Relaxed point defects in TiO2 (Pbcn)

Each is one defect in a periodic cell, named by the atoms that it adds and removes. Nearby atoms may have rearranged, and its site needn't be the most stable one. Unless it was free, the lattice is the bulk crystal's, which may come from another functional.

One interstitial Zr atom (O64Ti32Zr, charge +4), loosely relaxed in r2SCAN:
97
Lattice="9.0906 -5.5134 0 9.0906 5.5134 0 0 -5.5134 9.7876" pbc="T T T"
O 10.315 2.147 0.337
O 5.761 -3.387 0.392
O 10.296 -3.384 0.399
O 1.05 -0.614 0.43
O 5.602 -0.619 0.418
O 10.15 -0.626 0.422
O 14.652 -0.613 0.38
O 5.777 2.131 0.409
Ti 2.301 -1.834 1.201
Ti 6.781 -1.837 1.235
Ti 15.873 -1.791 1.167
Ti 4.54 0.988 1.22
Ti 9.083 1.016 1.17
Ti 13.631 0.975 1.217
Ti 9.084 -4.504 1.263
Ti 11.384 -1.797 1.27
O 12.393 -3.382 2.033
O 3.476 -0.62 2.023
O 8.026 -0.61 2.003
O 17.111 -0.628 2.018
O 7.872 2.135 2.038
O 12.41 2.127 2.043
O 7.855 -3.368 2.097
O 12.605 -0.615 2.055
O 10.108 -4.908 2.839
O 5.602 -4.84 2.846
O 1.229 -2.162 2.802
O 5.766 -2.109 2.842
O 14.885 -2.108 2.819
O 5.573 0.65 2.827
O 10.139 0.649 2.807
O 10.315 -2.123 2.861
Ti 9.054 -6.559 3.535
Ti 9.1 -0.807 3.491
Ti 11.356 -3.761 3.615
Ti 4.481 -0.949 3.585
Ti 13.73 -0.897 3.605
Ti 6.825 1.787 3.625
Ti 6.841 -3.692 3.684
Ti 11.408 1.795 3.687
O 12.503 -2.138 4.436
O 8.059 -4.862 4.525
O 12.57 -4.884 4.468
O 3.32 -2.143 4.48
O 16.937 -2.124 4.49
O 7.824 -2.031 4.512
O 8.07 0.648 4.483
O 12.599 0.617 4.535
O 10.149 -6.317 5.216
O 5.506 -0.564 5.22
O 5.605 -6.146 5.295
O 1.248 -3.463 5.278
O 10.414 -3.536 5.289
O 14.853 -3.412 5.268
O 5.736 -3.332 5.292
O 10.171 -0.746 5.288
Ti 11.766 -1.747 6.043
Ti 6.738 -7.424 6.07
Ti 9.093 -5.147 6.112
Ti 4.579 -4.57 6.136
Ti 13.596 -4.565 6.086
Zr 9.083 -2.33 6.098
Ti 9.087 0.971 6.109
Ti 11.435 -7.432 6.155
Ti 6.4 -1.746 6.19
O 12.566 -6.15 6.925
O 7.761 -3.529 6.944
O 16.925 -3.461 6.942
O 12.439 -3.332 6.937
O 7.999 -0.748 6.931
O 8.026 -6.315 7.008
O 3.574 -6.079 7.006
O 3.318 -3.416 6.958
O 5.762 -7.656 7.743
O 10.325 -7.646 7.734
O 1.011 -4.871 7.737
O 10.119 -4.87 7.705
O 14.667 -4.899 7.688
O 10.341 -2.04 7.704
O 5.603 -4.887 7.757
O 5.665 -2.142 7.794
Ti 11.332 -3.694 8.537
Ti 15.858 -3.721 8.533
Ti 4.601 -6.466 8.642
Ti 13.526 -6.409 8.616
Ti 6.812 -3.762 8.61
Ti 2.252 -3.738 8.599
Ti 9.121 -6.562 8.69
Ti 9.07 -0.822 8.721
O 7.854 -7.676 9.422
O 12.373 -7.622 9.403
O 3.509 -4.866 9.4
O 8.065 -4.908 9.384
O 17.124 -4.869 9.412
O 12.569 -4.841 9.379
O 7.854 -2.124 9.367
O 12.403 -2.11 9.38

One interstitial Zr atom (O64Ti32Zr, charge +2), loosely relaxed in r2SCAN:
97
Lattice="9.0906 -5.5134 0 9.0906 5.5134 0 0 -5.5134 9.7876" pbc="T T T"
O 5.76 -3.384 0.419
O 10.31 -3.374 0.408
O 1.056 -0.622 0.392
O 5.581 -0.612 0.372
O 10.122 -0.632 0.419
O 14.694 -0.614 0.395
O 10.334 2.14 0.394
O 5.753 2.161 0.45
Ti 9.118 -4.564 1.229
Ti 2.274 -1.78 1.22
Ti 11.366 -1.769 1.222
Ti 6.836 -1.748 1.175
Ti 4.52 0.948 1.209
Ti 9.113 0.955 1.183
Ti 15.891 -1.748 1.27
Ti 13.616 0.959 1.261
O 7.885 -3.353 1.998
O 12.417 -3.377 2.034
O 3.492 -0.625 2.05
O 12.607 -0.632 2.021
O 7.879 2.129 2.022
O 8.032 -0.619 2.051
O 17.148 -0.61 2.069
O 12.392 2.141 2.05
O 10.14 -4.857 2.838
O 1.215 -2.085 2.837
O 5.763 -2.088 2.805
O 10.33 -2.1 2.834
O 14.887 -2.14 2.849
O 5.582 0.62 2.817
O 10.114 0.655 2.825
O 5.591 -4.872 2.857
Ti 6.799 -3.563 3.519
Ti 11.397 -3.693 3.617
Ti 9.085 -0.957 3.647
Ti 13.637 -0.977 3.641
Ti 6.848 1.737 3.561
Ti 11.287 1.855 3.621
Ti 9.068 -6.438 3.663
Ti 4.504 -0.948 3.676
O 12.493 0.61 4.414
O 12.587 -4.885 4.488
O 8.067 -4.799 4.464
O 3.315 -2.13 4.512
O 7.845 -2.096 4.493
O 12.42 -2.123 4.478
O 16.955 -2.108 4.5
O 8.061 0.638 4.492
O 14.863 -3.531 5.237
O 10.378 -3.347 5.24
O 5.52 -6.291 5.29
O 10.186 -6.136 5.278
O 1.223 -3.397 5.294
O 5.727 -3.433 5.258
O 5.569 -0.674 5.282
O 10.134 -0.654 5.28
Ti 4.207 -4.591 6.047
Ti 11.364 -7.345 6.143
Zr 6.815 -4.956 6.125
Ti 13.582 -4.63 6.137
Ti 15.911 -2.253 6.11
Ti 11.368 -1.833 6.09
Ti 6.821 -1.744 6.117
Ti 9.149 0.886 6.094
Ti 9.43 -4.595 6.176
O 8.121 -6.293 6.933
O 12.418 -3.399 6.939
O 8.069 -0.671 6.949
O 12.551 -0.624 6.948
O 12.596 -6.165 6.951
O 16.958 -3.529 6.99
O 7.912 -3.428 6.976
O 3.265 -3.345 6.993
O 5.779 -7.618 7.727
O 1.054 -4.883 7.741
O 14.67 -4.871 7.739
O 5.793 -2.089 7.74
O 10.326 -2.127 7.718
O 10.31 -7.63 7.753
O 10.229 -4.899 7.814
O 5.569 -4.789 7.78
Ti 9.092 -6.483 8.589
Ti 13.643 -6.464 8.587
Ti 4.57 -6.441 8.563
Ti 2.24 -3.689 8.611
Ti 11.436 -3.658 8.606
Ti 9.134 -0.946 8.555
Ti 15.881 -3.772 8.665
Ti 6.838 -3.555 8.713
O 7.843 -7.648 9.381
O 12.401 -7.61 9.396
O 3.496 -4.857 9.392
O 8.046 -4.868 9.376
O 12.613 -4.854 9.407
O 17.149 -4.89 9.41
O 7.876 -2.081 9.427
O 12.422 -2.085 9.389

One interstitial Zr atom (O64Ti32Zr, charge +3, atomic moments summing to 0.9 μB), loosely relaxed in r2SCAN:
97
Lattice="9.0906 -5.5134 0 9.0906 5.5134 0 0 -5.5134 9.7876" pbc="T T T"
O 5.76 -3.389 0.391
O 10.297 -3.384 0.394
O 1.055 -0.611 0.44
O 5.597 -0.625 0.41
O 10.148 -0.632 0.421
O 14.655 -0.62 0.383
O 5.78 2.123 0.416
O 10.321 2.142 0.351
Ti 2.301 -1.827 1.204
Ti 6.782 -1.828 1.233
Ti 15.876 -1.8 1.173
Ti 4.539 0.982 1.219
Ti 9.077 1.007 1.17
Ti 13.632 0.969 1.217
Ti 9.092 -4.512 1.265
Ti 11.383 -1.804 1.267
O 12.389 -3.391 2.025
O 3.482 -0.626 2.027
O 8.023 -0.608 1.997
O 17.113 -0.633 2.019
O 7.873 2.132 2.042
O 12.413 2.124 2.043
O 7.851 -3.371 2.083
O 12.604 -0.62 2.051
O 10.108 -4.907 2.844
O 5.601 -4.845 2.842
O 1.232 -2.155 2.808
O 5.765 -2.109 2.84
O 14.883 -2.108 2.821
O 5.575 0.65 2.829
O 10.142 0.655 2.803
O 10.313 -2.122 2.857
Ti 9.058 -6.551 3.545
Ti 9.097 -0.812 3.502
Ti 11.352 -3.748 3.628
Ti 4.492 -0.945 3.602
Ti 13.719 -0.903 3.614
Ti 6.821 1.791 3.63
Ti 6.84 -3.691 3.674
Ti 11.406 1.795 3.678
O 12.503 -2.147 4.422
O 8.05 -4.867 4.513
O 12.572 -4.884 4.47
O 3.32 -2.142 4.482
O 16.937 -2.124 4.49
O 7.836 -2.039 4.48
O 12.595 0.616 4.524
O 8.067 0.652 4.484
O 10.139 -6.31 5.225
O 5.519 -0.578 5.223
O 5.6 -6.154 5.293
O 1.247 -3.453 5.275
O 10.391 -3.543 5.284
O 5.735 -3.359 5.289
O 14.86 -3.413 5.273
O 10.172 -0.718 5.274
Ti 11.732 -1.786 6.041
Ti 6.749 -7.411 6.079
Ti 11.426 -7.417 6.148
Ti 9.089 -5.089 6.113
Ti 4.566 -4.581 6.138
Ti 13.61 -4.58 6.082
Zr 9.082 -2.274 6.108
Ti 9.088 0.987 6.109
Ti 6.435 -1.78 6.19
O 12.571 -6.155 6.927
O 7.779 -3.54 6.946
O 16.927 -3.451 6.944
O 12.442 -3.36 6.936
O 7.997 -0.718 6.949
O 8.033 -6.308 7.001
O 3.563 -6.095 6.997
O 3.313 -3.417 6.952
O 5.761 -7.654 7.74
O 10.325 -7.643 7.734
O 1.013 -4.865 7.737
O 10.125 -4.87 7.715
O 14.669 -4.898 7.698
O 10.336 -2.043 7.738
O 5.599 -4.887 7.754
O 5.664 -2.148 7.806
Ti 11.333 -3.692 8.545
Ti 15.858 -3.718 8.54
Ti 4.588 -6.462 8.623
Ti 13.538 -6.415 8.61
Ti 6.814 -3.752 8.597
Ti 2.256 -3.731 8.591
Ti 9.117 -6.553 8.681
Ti 9.071 -0.816 8.717
O 7.851 -7.668 9.416
O 12.375 -7.622 9.402
O 3.506 -4.865 9.396
O 8.066 -4.908 9.381
O 17.12 -4.858 9.419
O 12.57 -4.845 9.382
O 7.855 -2.124 9.369
O 12.405 -2.111 9.383

One interstitial Zr atom (O64Ti32Zr, charge +4), loosely relaxed in HSE06:
97
Lattice="9.0906 -5.5134 0 9.0906 5.5134 0 0 -5.5134 9.7876" pbc="T T T"
O 10.323 2.133 0.34
O 5.769 -3.397 0.394
O 10.306 -3.397 0.399
O 1.042 -0.625 0.423
O 5.595 -0.634 0.418
O 10.14 -0.642 0.421
O 14.65 -0.622 0.385
O 5.785 2.122 0.405
Ti 2.3 -1.828 1.199
Ti 6.779 -1.832 1.237
Ti 15.876 -1.789 1.165
Ti 4.541 1.001 1.218
Ti 9.082 1.02 1.17
Ti 13.632 0.985 1.218
Ti 9.087 -4.495 1.262
Ti 11.384 -1.789 1.273
O 12.388 -3.39 2.033
O 3.485 -0.633 2.019
O 8.036 -0.626 2.011
O 17.121 -0.641 2.016
O 7.867 2.117 2.039
O 12.402 2.118 2.042
O 7.847 -3.382 2.097
O 12.612 -0.623 2.053
O 10.104 -4.9 2.835
O 5.596 -4.837 2.849
O 1.229 -2.153 2.8
O 5.771 -2.103 2.844
O 14.889 -2.102 2.818
O 5.566 0.655 2.826
O 10.131 0.652 2.811
O 10.322 -2.111 2.856
Ti 9.052 -6.569 3.532
Ti 9.106 -0.814 3.491
Ti 11.351 -3.766 3.615
Ti 4.476 -0.959 3.58
Ti 13.732 -0.906 3.601
Ti 6.826 1.77 3.628
Ti 6.843 -3.708 3.685
Ti 11.408 1.789 3.689
O 12.495 -2.122 4.448
O 8.055 -4.863 4.528
O 12.572 -4.873 4.465
O 3.309 -2.133 4.479
O 16.93 -2.123 4.484
O 7.832 -2.039 4.515
O 12.606 0.633 4.531
O 8.073 0.651 4.484
O 10.135 -6.319 5.227
O 5.489 -0.574 5.229
O 5.597 -6.154 5.297
O 1.25 -3.464 5.281
O 10.397 -3.53 5.277
O 14.858 -3.417 5.272
O 5.743 -3.337 5.297
O 10.181 -0.741 5.288
Ti 6.734 -7.417 6.064
Ti 9.09 -5.144 6.112
Ti 4.579 -4.554 6.137
Ti 13.593 -4.551 6.085
Zr 9.086 -2.315 6.102
Ti 11.765 -1.748 6.05
Ti 9.086 0.983 6.111
Ti 11.44 -7.421 6.162
Ti 6.402 -1.746 6.181
O 12.573 -6.156 6.929
O 16.922 -3.464 6.943
O 12.43 -3.338 6.932
O 7.992 -0.745 6.932
O 8.036 -6.316 6.996
O 3.589 -6.088 6.997
O 7.779 -3.523 6.952
O 3.314 -3.417 6.952
O 5.772 -7.646 7.744
O 10.329 -7.639 7.738
O 1.008 -4.863 7.739
O 10.118 -4.87 7.703
O 14.657 -4.881 7.691
O 10.334 -2.043 7.703
O 5.6 -4.873 7.757
O 5.675 -2.123 7.781
Ti 11.327 -3.707 8.539
Ti 15.856 -3.729 8.533
Ti 4.606 -6.474 8.644
Ti 13.526 -6.419 8.623
Ti 6.82 -3.766 8.606
Ti 2.253 -3.745 8.596
Ti 9.12 -6.571 8.692
Ti 9.067 -0.823 8.726
O 7.85 -7.667 9.424
O 12.371 -7.614 9.407
O 3.515 -4.858 9.397
O 8.066 -4.901 9.388
O 17.131 -4.864 9.409
O 12.575 -4.837 9.375
O 7.849 -2.111 9.369
O 12.397 -2.101 9.379

One interstitial Zr atom (O64Ti32Zr, charge +3, atomic moments summing to 0.9 μB), loosely relaxed in HSE06:
97
Lattice="9.0906 -5.5134 0 9.0906 5.5134 0 0 -5.5134 9.7876" pbc="T T T"
O 10.325 2.135 0.342
O 5.767 -3.4 0.386
O 10.306 -3.395 0.397
O 1.052 -0.616 0.431
O 5.594 -0.639 0.409
O 10.14 -0.643 0.417
O 14.655 -0.626 0.398
O 5.79 2.109 0.431
Ti 2.311 -1.811 1.208
Ti 6.78 -1.826 1.23
Ti 15.881 -1.795 1.174
Ti 4.53 0.997 1.23
Ti 9.075 1.028 1.159
Ti 13.623 0.984 1.207
Ti 9.096 -4.5 1.262
Ti 11.384 -1.791 1.265
O 12.38 -3.391 2.04
O 3.489 -0.631 2.023
O 8.031 -0.617 1.997
O 12.604 -0.625 2.05
O 17.123 -0.645 2.026
O 7.869 2.12 2.05
O 12.402 2.12 2.039
O 7.842 -3.393 2.072
O 10.104 -4.889 2.845
O 5.59 -4.846 2.841
O 1.23 -2.137 2.803
O 5.764 -2.105 2.828
O 10.321 -2.107 2.846
O 14.88 -2.1 2.825
O 5.568 0.663 2.824
O 10.133 0.667 2.798
Ti 9.052 -6.561 3.547
Ti 9.114 -0.81 3.478
Ti 11.338 -3.752 3.639
Ti 4.511 -0.949 3.608
Ti 13.719 -0.915 3.6
Ti 6.833 1.77 3.639
Ti 6.841 -3.716 3.667
Ti 11.406 1.795 3.685
O 7.848 -2.036 4.425
O 8.048 -4.864 4.521
O 12.556 -4.86 4.469
O 3.306 -2.127 4.48
O 12.473 -2.119 4.451
O 16.931 -2.122 4.486
O 12.597 0.641 4.513
O 8.072 0.658 4.49
O 10.135 -6.299 5.237
O 5.491 -0.553 5.2
O 5.592 -6.164 5.289
O 1.25 -3.453 5.279
O 10.361 -3.507 5.295
O 5.736 -3.386 5.272
O 14.861 -3.408 5.277
O 10.166 -0.725 5.276
Ti 6.732 -7.407 6.069
Ti 9.093 -5.101 6.122
Ti 4.562 -4.569 6.125
Ti 13.628 -4.603 6.069
Zr 9.018 -2.24 6.083
Ti 11.741 -1.802 6.074
Ti 9.094 0.993 6.121
Ti 11.442 -7.412 6.152
Ti 6.432 -1.807 6.201
O 12.587 -6.175 6.931
O 16.931 -3.452 6.945
O 3.313 -3.423 6.946
O 12.429 -3.369 6.931
O 8.042 -6.305 6.988
O 7.79 -3.546 6.965
O 8.019 -0.686 6.98
O 12.669 -0.6 6.982
O 5.773 -7.649 7.742
O 10.334 -7.641 7.741
O 1.032 -4.859 7.741
O 5.594 -4.883 7.747
O 10.13 -4.886 7.717
O 14.672 -4.891 7.7
O 10.323 -2.058 7.693
O 5.67 -2.159 7.867
Ti 11.331 -3.714 8.542
Ti 15.857 -3.729 8.532
Ti 4.595 -6.471 8.635
Ti 13.56 -6.45 8.619
Ti 6.798 -3.763 8.598
Ti 2.256 -3.738 8.593
Ti 9.123 -6.564 8.68
Ti 9.066 -0.825 8.723
O 7.852 -7.661 9.416
O 12.375 -7.618 9.413
O 3.518 -4.857 9.392
O 8.065 -4.897 9.387
O 17.136 -4.859 9.417
O 12.577 -4.835 9.379
O 7.861 -2.112 9.387
O 12.397 -2.093 9.376

One interstitial Zr atom (O64Ti32Zr, charge +2), loosely relaxed in HSE06:
97
Lattice="9.0906 -5.5134 0 9.0906 5.5134 0 0 -5.5134 9.7876" pbc="T T T"
O 5.769 -3.397 0.416
O 10.32 -3.389 0.407
O 1.05 -0.633 0.395
O 5.574 -0.621 0.375
O 10.117 -0.64 0.416
O 14.688 -0.631 0.397
O 10.34 2.131 0.395
O 5.763 2.151 0.448
Ti 9.121 -4.555 1.23
Ti 2.274 -1.773 1.221
Ti 11.365 -1.76 1.222
Ti 6.836 -1.737 1.171
Ti 4.516 0.959 1.211
Ti 9.111 0.966 1.179
Ti 15.892 -1.739 1.274
Ti 13.618 0.964 1.261
O 7.876 -3.362 1.999
O 12.409 -3.389 2.037
O 3.498 -0.636 2.05
O 8.041 -0.631 2.047
O 12.611 -0.641 2.026
O 7.87 2.116 2.027
O 12.391 2.131 2.046
O 17.154 -0.62 2.071
O 10.133 -4.848 2.839
O 1.22 -2.081 2.84
O 5.773 -2.082 2.802
O 10.333 -2.092 2.834
O 14.887 -2.129 2.846
O 5.581 0.629 2.817
O 10.11 0.662 2.822
O 5.587 -4.859 2.852
Ti 6.799 -3.569 3.514
Ti 11.395 -3.701 3.623
Ti 9.085 -0.967 3.648
Ti 13.638 -0.98 3.65
Ti 6.848 1.729 3.565
Ti 11.292 1.84 3.618
Ti 9.069 -6.453 3.664
Ti 4.505 -0.958 3.675
O 12.502 0.622 4.42
O 12.596 -4.879 4.483
O 8.055 -4.797 4.457
O 3.309 -2.117 4.506
O 7.843 -2.087 4.491
O 12.414 -2.111 4.48
O 16.953 -2.103 4.502
O 8.066 0.644 4.489
O 14.872 -3.531 5.248
O 5.726 -3.421 5.242
O 10.387 -3.356 5.245
O 5.534 -6.29 5.282
O 10.176 -6.146 5.283
O 1.228 -3.408 5.291
O 5.569 -0.676 5.282
O 10.127 -0.656 5.284
Ti 4.229 -4.593 6.049
Ti 11.368 -7.338 6.139
Zr 6.813 -4.936 6.125
Ti 13.579 -4.62 6.138
Ti 15.911 -2.245 6.111
Ti 11.361 -1.823 6.09
Ti 6.821 -1.736 6.117
Ti 9.15 0.895 6.092
Ti 9.409 -4.597 6.174
O 8.109 -6.291 6.941
O 12.602 -6.17 6.944
O 12.412 -3.406 6.938
O 8.071 -0.675 6.949
O 12.562 -0.633 6.945
O 16.947 -3.53 6.98
O 3.255 -3.356 6.987
O 7.912 -3.418 6.988
O 5.778 -7.612 7.727
O 10.316 -7.624 7.75
O 1.045 -4.876 7.744
O 14.664 -4.866 7.74
O 5.797 -2.083 7.741
O 10.331 -2.114 7.724
O 10.221 -4.889 7.809
O 5.581 -4.788 7.789
Ti 4.569 -6.455 8.565
Ti 9.094 -6.492 8.581
Ti 13.643 -6.478 8.583
Ti 2.245 -3.699 8.607
Ti 11.435 -3.673 8.608
Ti 9.134 -0.956 8.556
Ti 15.881 -3.78 8.663
Ti 6.841 -3.562 8.717
O 7.84 -7.639 9.383
O 12.396 -7.604 9.397
O 8.052 -4.859 9.378
O 17.149 -4.881 9.412
O 3.503 -4.85 9.394
O 12.619 -4.85 9.405
O 7.866 -2.076 9.43
O 12.416 -2.08 9.388
